Relaxed crystal structures

Ba2Ru3O10 (C2/m), relaxed in r2SCAN:
{"group": "C2/m", "cell": {"a": 11.813, "b": 5.889, "c": 6.432, "beta": 106.43}, "sites": [["Ba", "4i", 0.6732, 0, 0.1498], ["Ru", "2a", 0, 0, 0], ["Ru", "4h", 0, 0.2501, 0.5], ["O", "8j", 0.0075, 0.2559, 0.8047], ["O", "4i", 0.1575, 0, 0.0882], ["O", "4i", 0.1119, 0, 0.5506], ["O", "4i", 0.6137, 0, 0.5441]]}
